Relaxed structures: I4/mmm Ca4P2O(101) on F-43m InP(100)

3 cells of Ca4P2O(101) on 6 of InP(100), with [1-1-1] along [01-1]; the film is strained by +2.6% and −3.8% in the plane and +0.3% along its normal. The learned potential PET-MAD placed the film on the substrate, for up to three pairs of terminations. DFT then relaxed up to 6 Å on each side of the interface, with the rest of the substrate held and the rest of the film rigid, and the same atoms of each slab alone.

The interface (60 Ca, 48 In, 15 O and 78 P atoms), relaxed in r2SCAN+rVV10:
201
Lattice="0 8.3241 0 -12.4861 -4.162 0 0 0 57.6" pbc="T T F"
In -8.325 0.005 6.968
In -0.001 0.005 6.968
In -4.163 4.167 6.968
P -8.323 -2.378 7.173
P -4.161 1.784 7.173
P -8.323 2.387 7.175
P 0.001 2.387 7.175
P 0.001 5.946 7.173
P -4.161 6.549 7.175
In -10.404 -2.082 8.728
In -6.247 -2.082 8.729
In -10.409 2.08 8.729
In -6.242 2.08 8.728
In -2.084 2.08 8.729
In -2.08 6.242 8.728
P -10.398 -0.002 10.217
P -6.25 -0.001 10.216
P -2.074 -0.002 10.217
P -10.412 4.161 10.216
P -6.236 4.16 10.217
P -2.088 4.161 10.216
In -8.324 0 11.68
In -4.162 0 11.68
In 0 0 11.68
In -8.324 4.162 11.68
In -4.162 4.162 11.68
In 0 4.162 11.68
P -8.324 -2.081 13.151
P -8.324 2.081 13.151
P -4.162 2.081 13.151
P 0 2.081 13.151
P -4.162 6.243 13.151
P 0 6.243 13.151
In -10.405 -2.081 14.623
In -6.243 -2.081 14.623
In -10.405 2.081 14.623
In -6.243 2.081 14.623
In -2.081 2.081 14.623
In -2.081 6.243 14.623
P -10.405 0 16.094
P -6.243 0 16.094
P -2.081 0 16.094
P -10.405 4.162 16.094
P -6.243 4.162 16.094
P -2.081 4.162 16.094
In -8.324 0 17.566
In -4.162 0 17.566
In 0 0 17.566
In -8.324 4.162 17.566
In -4.162 4.162 17.566
In 0 4.162 17.566
P -8.324 -2.081 19.037
P -8.324 2.081 19.037
P -4.162 2.081 19.037
P 0 2.081 19.037
P -4.162 6.243 19.037
P 0 6.243 19.037
In -10.405 -2.081 20.509
In -6.243 -2.081 20.509
In -10.405 2.081 20.509
In -6.243 2.081 20.509
In -2.081 2.081 20.509
In -2.081 6.243 20.509
P -10.405 0 21.98
P -6.243 0 21.98
P -2.081 0 21.98
P -10.405 4.162 21.98
P -6.243 4.162 21.98
P -2.081 4.162 21.98
In -8.324 0 23.452
In -4.162 0 23.452
In 0 0 23.452
In -8.324 4.162 23.452
In -4.162 4.162 23.452
In 0 4.162 23.452
P -8.352 -2.083 24.873
P -12.459 2.053 24.943
P -8.272 2.081 24.918
P -0.06 2.099 24.886
P -4.142 2.1 24.954
P -4.158 6.236 24.964
In -10.457 -2.003 26.298
In -6.318 -2.076 26.363
In -10.324 1.97 26.396
In -6.214 2.107 26.434
In -2.048 6.222 26.436
In -2.069 2.085 26.453
P -10.699 4.168 27.629
P -10.109 -0.111 27.946
P -6.432 -0.014 27.907
P -1.826 0.023 27.967
P -2.263 4.134 28.07
P -6.266 4.282 28.069
In -4.155 -0.652 28.673
In -12.383 0.452 28.754
In -8.663 4.445 28.971
Ca -6.49 2.143 29.961
Ca -11.896 4.2 30.104
Ca -2.766 1.653 30.316
Ca -10.338 -0.908 31.007
P -12.069 1.606 30.975
Ca -2.356 4.876 30.998
Ca -6.404 6.032 31.02
P -3.802 -0.954 31.128
P -7.828 0.265 31.273
P -9.055 4.669 31.488
P -4.687 3.224 31.916
P -0.607 1.848 31.964
Ca -9.573 1.968 32.686
Ca -5.546 0.643 32.937
Ca -1.368 7.491 32.941
Ca -12.479 0.158 33.338
O -2.057 5.142 33.341
O -10.427 -0.647 33.394
Ca -4.183 5.691 33.445
O -6.302 6.194 33.419
Ca -8.316 -1.248 33.466
Ca -2.708 2.652 34.124
Ca -11.139 -2.824 34.162
Ca -6.815 4.015 34.156
P -3.412 -0.067 35.033
P -11.706 2.715 34.981
P -7.565 1.339 35.082
Ca -6.063 -1.306 35.562
Ca -10.225 0.082 35.562
Ca -1.901 5.631 35.562
P -8.718 -2.506 36.156
P -0.394 3.043 36.156
P -4.556 4.43 36.156
Ca -1.055 0.36 36.969
Ca -5.217 1.747 36.969
Ca -9.379 3.134 36.969
O -5.892 -0.68 37.716
Ca -7.974 0.011 37.716
O -10.054 0.708 37.716
Ca -12.136 1.399 37.716
O -1.73 6.257 37.716
Ca -3.812 6.948 37.716
Ca -10.731 -1.722 38.465
Ca -2.407 3.828 38.465
Ca -6.569 5.215 38.465
P -3.064 1.142 39.277
P -7.226 2.53 39.277
P -11.388 3.917 39.277
Ca -5.722 -0.056 39.87
Ca -9.884 1.332 39.87
Ca -1.56 6.881 39.87
P -8.377 -1.256 40.463
P -0.053 4.293 40.463
P -4.215 5.68 40.463
Ca -0.714 1.61 41.276
Ca -4.876 2.997 41.276
Ca -9.039 4.384 41.276
Ca -3.471 -0.126 42.024
O -5.551 0.57 42.024
Ca -7.633 1.261 42.024
O -9.713 1.958 42.024
Ca -11.795 2.649 42.024
O -1.389 7.507 42.024
Ca -6.228 -1.859 42.773
Ca -10.39 -0.471 42.773
Ca -2.066 5.078 42.773
P -11.047 -3.157 43.585
P -2.723 2.393 43.585
P -6.885 3.78 43.585
Ca -1.219 -0.193 44.178
Ca -5.381 1.194 44.178
Ca -9.543 2.582 44.178
P -8.036 -0.006 44.771
P -12.198 1.381 44.771
P -3.874 6.931 44.771
Ca -8.697 -2.69 45.584
Ca -0.373 2.86 45.584
Ca -4.535 4.247 45.584
O -1.035 0.498 46.314
Ca -3.125 1.157 46.319
O -5.197 1.885 46.314
Ca -7.287 2.545 46.319
O -9.359 3.273 46.314
Ca -11.449 3.932 46.319
Ca -5.873 -0.57 47.005
Ca -10.036 0.818 47.005
Ca -1.712 6.367 47.005
P -10.732 -1.894 47.855
P -2.408 3.656 47.855
P -6.57 5.043 47.855
Ca -0.93 0.911 48.558
Ca -5.092 2.299 48.558
Ca -9.254 3.686 48.558
P -3.578 -0.155 48.945
P -7.74 1.232 48.945
P -11.902 2.619 48.945
Ca -8.332 -1.568 49.445
Ca -0.008 3.981 49.445
Ca -4.17 5.369 49.445
O -0.583 2.093 50.556
O -4.745 3.481 50.556
O -8.907 4.868 50.556
Ca -11.178 -3.363 50.678
Ca -2.854 2.186 50.678
Ca -7.016 3.574 50.678

The strained slab of I4/mmm Ca4P2O(101) alone (60 Ca, 15 O and 30 P atoms), relaxed in r2SCAN+rVV10:
105
Lattice="0 8.3241 0 -12.4861 -4.162 0 0 0 33.6" pbc="T T F"
Ca -3.054 1.32 6.697
Ca -7.216 2.708 6.698
Ca -11.379 4.094 6.698
P -3.716 -1.18 7.244
P -7.878 0.208 7.243
P -12.039 1.594 7.243
Ca -10.526 -0.808 7.282
Ca -2.201 4.743 7.281
Ca -6.365 6.131 7.281
P -0.609 1.819 8.013
P -4.771 3.206 8.012
P -8.934 4.594 8.013
Ca -5.535 0.512 9.086
Ca -9.699 1.901 9.085
Ca -1.376 7.449 9.086
O -6.258 -1.981 9.613
Ca -8.327 -1.24 9.625
O -10.42 -0.596 9.613
Ca -0.004 4.306 9.624
O -2.095 4.957 9.613
Ca -4.167 5.69 9.624
Ca -11.065 -2.886 10.383
Ca -2.742 2.662 10.384
Ca -6.907 4.052 10.383
P -3.409 -0.075 11.263
P -7.571 1.312 11.262
P -11.732 2.699 11.262
Ca -6.071 -1.321 11.793
Ca -10.233 0.066 11.793
Ca -1.909 5.615 11.793
P -8.726 -2.522 12.386
P -0.402 3.027 12.386
P -4.564 4.415 12.386
Ca -1.063 0.344 13.199
Ca -5.226 1.731 13.199
Ca -9.388 3.119 13.199
O -5.9 -0.695 13.946
Ca -7.982 -0.004 13.946
O -10.062 0.692 13.946
Ca -12.144 1.383 13.946
O -1.738 6.242 13.946
Ca -3.82 6.932 13.946
Ca -10.739 -1.737 14.696
Ca -2.415 3.812 14.696
Ca -6.577 5.2 14.696
P -3.072 1.127 15.507
P -7.234 2.514 15.507
P -11.396 3.902 15.507
Ca -5.73 -0.071 16.1
Ca -9.892 1.316 16.1
Ca -1.568 6.865 16.1
P -8.385 -1.272 16.694
P -0.061 4.278 16.694
P -4.223 5.665 16.694
Ca -0.723 1.594 17.507
Ca -4.885 2.981 17.507
Ca -9.047 4.369 17.507
Ca -3.479 -0.142 18.254
O -5.559 0.555 18.254
Ca -7.641 1.246 18.254
O -9.721 1.942 18.254
Ca -11.803 2.633 18.254
O -1.397 7.492 18.254
Ca -6.236 -1.874 19.004
Ca -10.398 -0.487 19.004
Ca -2.074 5.062 19.004
P -11.056 -3.172 19.815
P -2.732 2.377 19.815
P -6.894 3.764 19.815
Ca -1.227 -0.208 20.408
Ca -5.389 1.179 20.408
Ca -9.552 2.566 20.408
P -8.044 -0.022 21.002
P -12.207 1.366 21.002
P -3.882 6.915 21.002
Ca -8.706 -2.705 21.814
Ca -0.382 2.844 21.814
Ca -4.544 4.232 21.814
O -1.043 0.482 22.544
Ca -3.134 1.142 22.549
O -5.205 1.87 22.544
Ca -7.295 2.529 22.549
O -9.367 3.257 22.544
Ca -11.457 3.916 22.549
Ca -5.882 -0.585 23.235
Ca -10.044 0.802 23.235
Ca -1.72 6.351 23.235
P -10.741 -1.909 24.085
P -2.417 3.64 24.085
P -6.579 5.028 24.085
Ca -0.938 0.896 24.789
Ca -5.1 2.283 24.789
Ca -9.262 3.67 24.789
P -3.586 -0.171 25.176
P -7.748 1.217 25.176
P -11.91 2.604 25.176
Ca -8.34 -1.584 25.676
Ca -0.016 3.966 25.676
Ca -4.178 5.353 25.676
O -0.591 2.078 26.786
O -4.753 3.465 26.786
O -8.915 4.852 26.786
Ca -11.186 -3.379 26.908
Ca -2.862 2.171 26.908
Ca -7.024 3.558 26.908

The interface (60 Ca, 48 In, 15 O and 78 P atoms), relaxed in r2SCAN+rVV10:
201
Lattice="0 8.3241 0 -12.4861 -4.162 0 0 0 57.6" pbc="T T F"
In -8.325 0.005 7.156
In -0.001 0.005 7.156
In -4.163 4.167 7.156
P -8.323 -2.378 7.362
P -4.161 1.784 7.362
P -8.323 2.387 7.364
P 0.001 2.387 7.364
P 0.001 5.946 7.362
P -4.161 6.549 7.364
In -10.404 -2.082 8.917
In -6.247 -2.082 8.918
In -10.409 2.08 8.918
In -6.242 2.08 8.917
In -2.084 2.08 8.918
In -2.08 6.242 8.917
P -10.398 -0.002 10.405
P -6.25 -0.001 10.405
P -2.074 -0.002 10.405
P -10.412 4.161 10.405
P -6.236 4.16 10.405
P -2.088 4.161 10.405
In -8.324 0 11.868
In -4.162 0 11.868
In 0 0 11.868
In -8.324 4.162 11.868
In -4.162 4.162 11.868
In 0 4.162 11.868
P -8.324 -2.081 13.34
P -8.324 2.081 13.34
P -4.162 2.081 13.34
P 0 2.081 13.34
P -4.162 6.243 13.34
P 0 6.243 13.34
In -10.405 -2.081 14.811
In -6.243 -2.081 14.811
In -10.405 2.081 14.811
In -6.243 2.081 14.811
In -2.081 2.081 14.811
In -2.081 6.243 14.811
P -10.405 0 16.283
P -6.243 0 16.283
P -2.081 0 16.283
P -10.405 4.162 16.283
P -6.243 4.162 16.283
P -2.081 4.162 16.283
In -8.324 0 17.755
In -4.162 0 17.755
In 0 0 17.755
In -8.324 4.162 17.755
In -4.162 4.162 17.755
In 0 4.162 17.755
P -8.324 -2.081 19.226
P -8.324 2.081 19.226
P -4.162 2.081 19.226
P 0 2.081 19.226
P -4.162 6.243 19.226
P 0 6.243 19.226
In -10.405 -2.081 20.698
In -6.243 -2.081 20.698
In -10.405 2.081 20.698
In -6.243 2.081 20.698
In -2.081 2.081 20.698
In -2.081 6.243 20.698
P -10.405 0 22.169
P -6.243 0 22.169
P -2.081 0 22.169
P -10.405 4.162 22.169
P -6.243 4.162 22.169
P -2.081 4.162 22.169
In -8.324 0 23.641
In -4.162 0 23.641
In 0 0 23.641
In -8.324 4.162 23.641
In -4.162 4.162 23.641
In 0 4.162 23.641
P -8.257 -2.121 25.095
P -8.235 2.105 25.095
P -4.182 2.1 25.105
P 0.001 2.07 25.102
P -4.238 6.245 25.132
P -0.085 6.252 25.12
In -10.38 2.159 26.438
In -10.351 -2.407 26.502
In -2.109 2.123 26.549
In -2.207 6.436 26.619
In -6.27 -2.029 26.715
In -6.194 2.129 26.672
P -10.037 -0.126 27.596
P -2.28 4.212 28.139
P -6.345 0.122 28.194
P -1.911 0.186 28.153
P -10.679 4.006 28.188
In -12.33 0.042 28.296
P -6.133 4.155 28.346
In -8.457 3.577 29.268
In -4.084 0.341 29.476
Ca -1.456 6.487 30.029
Ca -6.146 -1.897 30.089
Ca -9.701 0.211 30.279
O -3.808 6.462 30.312
O -12.065 0.656 30.361
O -8.104 -1.208 30.737
Ca -3.935 4.127 30.766
Ca -0.235 2.892 31.497
P -8.863 2.721 31.685
P -4.69 1.47 31.813
Ca -8.692 -2.761 32.043
P -0.765 0.145 32.127
Ca -7.323 0.274 32.254
Ca -11.735 1.853 32.281
Ca -3.513 -1.152 32.401
P -1.948 4.606 33.039
P -10.361 -0.863 33.236
P -6.092 5.966 33.209
Ca -6.53 3.213 33.849
Ca -2.551 1.849 33.891
Ca -11.161 -3.557 34.107
O -7.347 0.984 34.487
Ca -9.462 1.604 34.507
O -3.292 -0.603 34.637
O -11.546 2.323 34.553
Ca -1.217 7.024 34.569
Ca -5.347 0.102 34.658
Ca -3.941 5.391 35.346
Ca -8.131 -1.537 35.426
Ca -12.273 -0.105 35.353
P -0.442 1.304 36.158
P -4.604 2.692 36.158
P -8.766 4.079 36.158
Ca -3.099 0.106 36.751
Ca -7.262 1.493 36.751
Ca -11.424 2.881 36.751
P -5.755 -1.095 37.345
P -9.917 0.293 37.345
P -1.593 5.842 37.345
Ca -10.578 -2.391 38.158
Ca -2.254 3.159 38.158
Ca -6.416 4.546 38.158
Ca -0.849 0.036 38.905
O -2.928 0.732 38.905
Ca -5.011 1.423 38.905
O -7.09 2.119 38.905
Ca -9.173 2.81 38.905
O -11.252 3.507 38.905
Ca -7.767 -0.31 39.655
Ca -11.929 1.078 39.655
Ca -3.605 6.627 39.655
P -0.101 2.554 40.466
P -4.263 3.941 40.466
P -8.425 5.329 40.466
Ca -2.759 1.356 41.059
Ca -6.921 2.743 41.059
Ca -11.083 4.131 41.059
P -5.414 0.155 41.653
P -9.576 1.543 41.653
P -1.252 7.092 41.653
Ca -10.237 -1.141 42.465
Ca -1.913 4.409 42.465
Ca -6.075 5.796 42.465
O -10.912 -3.567 43.213
Ca -0.508 1.286 43.213
O -2.587 1.982 43.213
Ca -4.67 2.673 43.213
O -6.749 3.369 43.213
Ca -8.832 4.06 43.213
Ca -3.264 -0.447 43.962
Ca -7.426 0.94 43.962
Ca -11.588 2.328 43.962
P -8.084 -1.745 44.774
P -12.246 -0.358 44.774
P -3.922 5.192 44.774
Ca -10.742 -2.943 45.367
Ca -2.418 2.606 45.367
Ca -6.58 3.994 45.367
P -0.923 -0.049 45.888
P -5.085 1.339 45.888
P -9.247 2.726 45.888
Ca -5.755 -1.395 46.79
Ca -9.917 -0.007 46.79
Ca -1.593 5.542 46.79
O -10.555 -2.278 47.538
Ca -0.169 2.505 47.526
O -2.231 3.272 47.538
Ca -4.331 3.893 47.526
O -6.393 4.659 47.538
Ca -8.493 5.28 47.526
Ca -2.956 0.745 48.067
Ca -7.118 2.132 48.067
Ca -11.28 3.52 48.067
P -7.873 -0.548 49.142
P -12.036 0.84 49.142
P -3.711 6.389 49.142
Ca -10.461 -2.074 49.882
P -0.626 1.071 49.918
P -4.788 2.458 49.918
Ca -2.137 3.475 49.882
P -8.95 3.845 49.918
Ca -6.299 4.862 49.882
Ca -5.433 -0.046 50.472
Ca -9.595 1.341 50.472
Ca -1.271 6.891 50.472

The strained slab of I4/mmm Ca4P2O(101) alone (60 Ca, 15 O and 30 P atoms), relaxed in r2SCAN+rVV10:
105
Lattice="0 8.3241 0 -12.4861 -4.162 0 0 0 33.6" pbc="T T F"
Ca -5.639 -0.884 6.701
Ca -9.802 0.502 6.702
Ca -1.478 6.051 6.703
O -7.9 -0.771 6.796
O -12.062 0.616 6.796
O -3.738 6.165 6.796
Ca -8.468 -2.654 7.937
Ca -0.144 2.895 7.937
Ca -4.307 4.283 7.937
P -0.745 0.107 8.42
P -4.907 1.494 8.419
P -9.07 2.882 8.42
Ca -3.391 -0.955 8.788
Ca -7.552 0.433 8.787
Ca -11.714 1.82 8.788
P -10.228 -0.93 9.501
P -1.905 4.619 9.501
P -6.066 6.007 9.502
Ca -10.926 -3.638 10.37
Ca -2.6 1.908 10.37
Ca -6.763 3.296 10.37
O -3.283 -0.56 11.043
Ca -5.351 0.181 11.025
O -7.445 0.828 11.043
Ca -9.514 1.568 11.025
O -11.609 2.209 11.045
Ca -1.19 7.116 11.025
Ca -8.108 -1.495 11.793
Ca -12.271 -0.105 11.793
Ca -3.947 5.442 11.793
P -0.442 1.312 12.597
P -4.604 2.7 12.597
P -8.766 4.087 12.597
Ca -3.1 0.114 13.19
Ca -7.262 1.502 13.19
Ca -11.424 2.889 13.19
P -5.755 -1.086 13.783
P -9.917 0.301 13.783
P -1.593 5.851 13.783
Ca -10.578 -2.382 14.596
Ca -2.254 3.167 14.596
Ca -6.416 4.554 14.596
Ca -0.849 0.044 15.343
O -2.929 0.74 15.343
Ca -5.011 1.431 15.343
O -7.091 2.128 15.343
Ca -9.173 2.819 15.343
O -11.253 3.515 15.343
Ca -7.767 -0.301 16.093
Ca -11.93 1.086 16.093
Ca -3.605 6.635 16.093
P -0.101 2.563 16.904
P -4.263 3.95 16.904
P -8.425 5.337 16.904
Ca -2.759 1.364 17.497
Ca -6.921 2.752 17.497
Ca -11.083 4.139 17.497
P -5.414 0.164 18.091
P -9.576 1.551 18.091
P -1.252 7.101 18.091
Ca -10.237 -1.132 18.904
Ca -1.913 4.417 18.904
Ca -6.075 5.804 18.904
O -10.912 -3.559 19.651
Ca -0.508 1.294 19.651
O -2.588 1.99 19.651
Ca -4.67 2.681 19.651
O -6.75 3.378 19.651
Ca -8.832 4.069 19.651
Ca -3.265 -0.439 20.401
Ca -7.427 0.949 20.401
Ca -11.589 2.336 20.401
P -8.084 -1.737 21.212
P -12.246 -0.349 21.212
P -3.922 5.2 21.212
Ca -10.742 -2.935 21.805
Ca -2.418 2.615 21.805
Ca -6.58 4.002 21.805
P -0.923 -0.04 22.326
P -5.085 1.347 22.326
P -9.247 2.735 22.326
Ca -5.755 -1.386 23.229
Ca -9.918 0.001 23.229
Ca -1.593 5.55 23.229
O -10.555 -2.269 23.976
Ca -0.169 2.514 23.965
O -2.231 3.28 23.976
Ca -4.331 3.901 23.965
O -6.393 4.667 23.976
Ca -8.493 5.288 23.965
Ca -2.957 0.754 24.505
Ca -7.119 2.141 24.505
Ca -11.281 3.528 24.505
P -7.874 -0.539 25.58
P -12.036 0.848 25.58
P -3.712 6.397 25.58
Ca -10.461 -2.066 26.32
Ca -2.137 3.483 26.32
Ca -6.299 4.871 26.32
P -0.626 1.079 26.356
P -4.788 2.466 26.356
P -8.95 3.854 26.356
Ca -5.433 -0.037 26.91
Ca -9.595 1.35 26.91
Ca -1.271 6.899 26.91

The interface (60 Ca, 48 In, 15 O and 78 P atoms), relaxed in r2SCAN+rVV10:
201
Lattice="0 8.3241 0 -12.4861 -4.162 0 0 0 60.48" pbc="T T F"
P -8.32 -2.136 7.616
P -12.482 2.026 7.616
P -4.158 2.026 7.616
In -9.93 -2.075 9.438
In -6.722 -2.071 9.448
In -10.884 2.091 9.448
In -5.768 2.087 9.438
In -2.56 2.091 9.448
In -1.606 6.25 9.438
P -10.405 0.005 10.846
P -6.248 0.008 10.849
P -2.081 0.005 10.846
P -10.41 4.17 10.849
P -6.243 4.167 10.846
P -2.086 4.17 10.849
In -8.328 0.025 12.345
In -4.164 -0.025 12.34
In -0.003 0.025 12.345
In -8.326 4.137 12.34
In -0.002 4.137 12.34
In -4.165 4.187 12.345
P -8.324 -2.081 13.809
P -8.324 2.081 13.809
P -4.162 2.081 13.809
P 0 2.081 13.809
P -4.162 6.243 13.809
P 0 6.243 13.809
In -10.405 -2.081 15.28
In -6.243 -2.081 15.28
In -10.405 2.081 15.28
In -6.243 2.081 15.28
In -2.081 2.081 15.28
In -2.081 6.243 15.28
P -10.405 0 16.752
P -6.243 0 16.752
P -2.081 0 16.752
P -10.405 4.162 16.752
P -6.243 4.162 16.752
P -2.081 4.162 16.752
In -8.324 0 18.224
In -4.162 0 18.224
In 0 0 18.224
In -8.324 4.162 18.224
In -4.162 4.162 18.224
In 0 4.162 18.224
P -8.324 -2.081 19.695
P -8.324 2.081 19.695
P -4.162 2.081 19.695
P 0 2.081 19.695
P -4.162 6.243 19.695
P 0 6.243 19.695
In -10.405 -2.081 21.167
In -6.243 -2.081 21.167
In -10.405 2.081 21.167
In -6.243 2.081 21.167
In -2.081 2.081 21.167
In -2.081 6.243 21.167
P -10.405 0 22.638
P -6.243 0 22.638
P -2.081 0 22.638
P -10.405 4.162 22.638
P -6.243 4.162 22.638
P -2.081 4.162 22.638
In -8.324 0 24.11
In -4.162 0 24.11
In 0 0 24.11
In -8.324 4.162 24.11
In -4.162 4.162 24.11
In 0 4.162 24.11
P -8.324 -2.081 25.581
P -8.324 2.081 25.581
P -4.162 2.081 25.581
P 0 2.081 25.581
P -4.162 6.243 25.581
P 0 6.243 25.581
In -6.246 -2.015 27.038
In -6.249 1.903 27.021
In -10.413 -2.121 27.07
In -2.084 1.968 27.052
In -10.406 2.157 27.087
In -2.062 6.37 27.054
P -6.375 4.074 28.29
P -2.023 4.162 28.335
P -10.256 0.017 28.482
P -10.611 4.193 28.645
P -6.123 -0.037 28.667
P -2.112 0.014 28.745
In -4.23 4.6 29.397
In -12.41 -0.23 29.732
In -8.362 4.208 29.852
In -8.236 -0.266 30.122
In -4.113 -0.103 30.411
In -0.193 0.37 30.434
P -8.775 2.024 31.394
P -4.37 5.866 31.434
P -0.243 2.712 31.795
Ca -10.274 -2.712 32.05
Ca -2.929 3.545 32.582
Ca -6.808 4.874 32.649
P -3.884 0.929 32.813
P -12.107 3.543 32.831
Ca -6.517 -0.12 33.247
Ca -10.821 0.897 33.226
Ca -2.313 6.698 33.306
P -7.944 2.407 33.354
P -8.882 -1.679 34.177
P -0.899 4.097 34.458
P -4.822 5.261 34.54
Ca -1.249 1.253 34.812
Ca -9.732 3.979 35.125
Ca -5.558 2.617 35.16
O -6.261 0.341 35.527
O -2.057 7.48 35.472
Ca -4.211 -0.479 35.612
O -10.498 1.581 35.567
Ca -0.095 6.482 35.616
Ca -8.439 0.778 35.67
Ca -6.903 -2.242 36.417
Ca -11.235 -0.736 36.419
Ca -2.823 4.662 36.513
P -11.771 -3.5 37.211
P -7.663 3.404 37.242
P -3.495 2.01 37.271
Ca -1.981 -0.551 37.789
Ca -6.143 0.836 37.789
Ca -10.305 2.224 37.789
P -8.798 -0.364 38.382
P -0.474 5.185 38.382
P -4.636 6.572 38.382
Ca -9.459 -3.048 39.195
Ca -1.135 2.502 39.195
Ca -5.297 3.889 39.195
O -1.81 0.075 39.942
Ca -3.892 0.766 39.942
O -5.972 1.462 39.942
Ca -8.054 2.153 39.942
O -10.134 2.85 39.942
Ca -12.216 3.541 39.942
Ca -6.649 -0.967 40.692
Ca -10.811 0.42 40.692
Ca -2.486 5.97 40.692
P -11.468 -2.265 41.503
P -3.144 3.284 41.503
P -7.306 4.672 41.503
Ca -1.64 0.699 42.096
Ca -5.802 2.086 42.096
Ca -9.964 3.474 42.096
P -4.295 -0.502 42.69
P -8.457 0.886 42.69
P -0.133 6.435 42.69
Ca -9.118 -1.798 43.503
Ca -0.794 3.752 43.503
Ca -4.956 5.139 43.503
Ca -11.875 -3.533 44.25
O -1.469 1.325 44.25
Ca -3.551 2.016 44.25
O -5.631 2.712 44.25
Ca -7.713 3.403 44.25
O -9.793 4.1 44.25
Ca -6.308 0.283 44.999
Ca -10.47 1.671 44.999
Ca -2.146 7.22 44.999
P -11.127 -1.015 45.811
P -2.803 4.534 45.811
P -6.965 5.922 45.811
Ca -1.299 1.949 46.404
Ca -5.461 3.336 46.404
Ca -9.623 4.724 46.404
P -3.954 0.748 46.997
P -8.116 2.136 46.997
P -12.278 3.523 46.997
Ca -8.777 -0.548 47.81
Ca -0.453 5.002 47.81
Ca -4.615 6.389 47.81
O -9.439 -2.909 48.54
Ca -11.529 -2.25 48.545
O -1.115 2.64 48.54
Ca -3.205 3.299 48.545
O -5.277 4.027 48.54
Ca -7.367 4.686 48.545
Ca -1.791 0.185 49.231
Ca -5.953 1.572 49.231
Ca -10.115 2.96 49.231
P -6.65 -1.139 50.081
P -10.812 0.248 50.081
P -2.488 5.798 50.081
Ca -9.334 -2.496 50.785
Ca -1.01 3.053 50.785
Ca -5.172 4.441 50.785
P -11.982 -3.563 51.172
P -3.657 1.987 51.172
P -7.819 3.374 51.172
Ca -4.25 -0.814 51.671
Ca -8.412 0.574 51.671
Ca -0.088 6.123 51.671
O -8.987 -1.314 52.782
O -0.663 4.235 52.782
O -4.825 5.622 52.782
Ca -11.258 -1.221 52.904
Ca -2.933 4.328 52.904
Ca -7.096 5.716 52.904
